Relaxed structures: MgLi2SiTe4

In MgLi2SiTe4, every Mg atom was replaced by Ca, Mn, Zn or Cd. Each began in the structure of MgLi2SiTe4, and the atoms and the lattice relaxed within its symmetry.

MgLi2SiTe4 (I-42m), relaxed in PBEsol (GPAW):
{"group": "I-42m", "cell": {"a": 6.176, "c": 12.475}, "sites": [["Li", "4d", 0, 0.5, 0.25], ["Mg", "2a", 0, 0, 0], ["Si", "2b", 0, 0, 0.5], ["Te", "8i", 0.2286, 0.2286, 0.6236]]}

MgLi2SiTe4 (I-42m), relaxed in AM05 (VASP):
{"group": "I-42m", "cell": {"a": 6.2, "c": 12.618}, "sites": [["Li", "4d", 0, 0.5, 0.25], ["Mg", "2a", 0, 0, 0], ["Si", "2b", 0, 0, 0.5], ["Te", "8i", 0.2282, 0.2282, 0.6223]]}

MgLi2SiTe4 (I-42m), relaxed in vdW-DF-cx (SIESTA):
{"group": "I-42m", "cell": {"a": 6.244, "c": 12.619}, "sites": [["Li", "4d", 0, 0.5, 0.25], ["Mg", "2a", 0, 0, 0], ["Si", "2b", 0, 0, 0.5], ["Te", "8i", 0.229, 0.229, 0.624]]}

ZnLi2SiTe4 (I-42m), relaxed in PBEsol (GPAW):
{"group": "I-42m", "cell": {"a": 5.938, "c": 12.824}, "sites": [["Li", "4d", 0, 0.5, 0.25], ["Si", "2b", 0, 0, 0.5], ["Te", "8i", 0.2404, 0.2404, 0.6185], ["Zn", "2a", 0, 0, 0]]}

CdLi2SiTe4 (I-42m), relaxed in PBEsol (GPAW):
{"group": "I-42m", "cell": {"a": 6.15, "c": 12.576}, "sites": [["Cd", "2a", 0, 0, 0], ["Li", "4d", 0, 0.5, 0.25], ["Si", "2b", 0, 0, 0.5], ["Te", "8i", 0.2281, 0.2281, 0.6238]]}

CdLi2SiTe4 (I-42m), relaxed in AM05 (VASP):
{"group": "I-42m", "cell": {"a": 6.192, "c": 12.678}, "sites": [["Cd", "2a", 0, 0, 0], ["Li", "4d", 0, 0.5, 0.25], ["Si", "2b", 0, 0, 0.5], ["Te", "8i", 0.227, 0.227, 0.623]]}

CdLi2SiTe4 (I-42m), relaxed in vdW-DF-cx (SIESTA):
{"group": "I-42m", "cell": {"a": 6.234, "c": 12.664}, "sites": [["Cd", "2a", 0, 0, 0], ["Li", "4d", 0, 0.5, 0.25], ["Si", "2b", 0, 0, 0.5], ["Te", "8i", 0.2277, 0.2277, 0.6248]]}

MnLi2SiTe4 (I-42m), held on the lattice of MgLi2SiTe4, spin-polarized, relaxed in PBEsol (GPAW):
{"group": "I-42m", "cell": {"a": 6.175, "c": 12.478}, "sites": [["Li", "4d", 0, 0.5, 0.25], ["Mn", "2a", 0, 0, 0], ["Si", "2b", 0, 0, 0.5], ["Te", "8i", 0.2366, 0.2366, 0.6184]]}
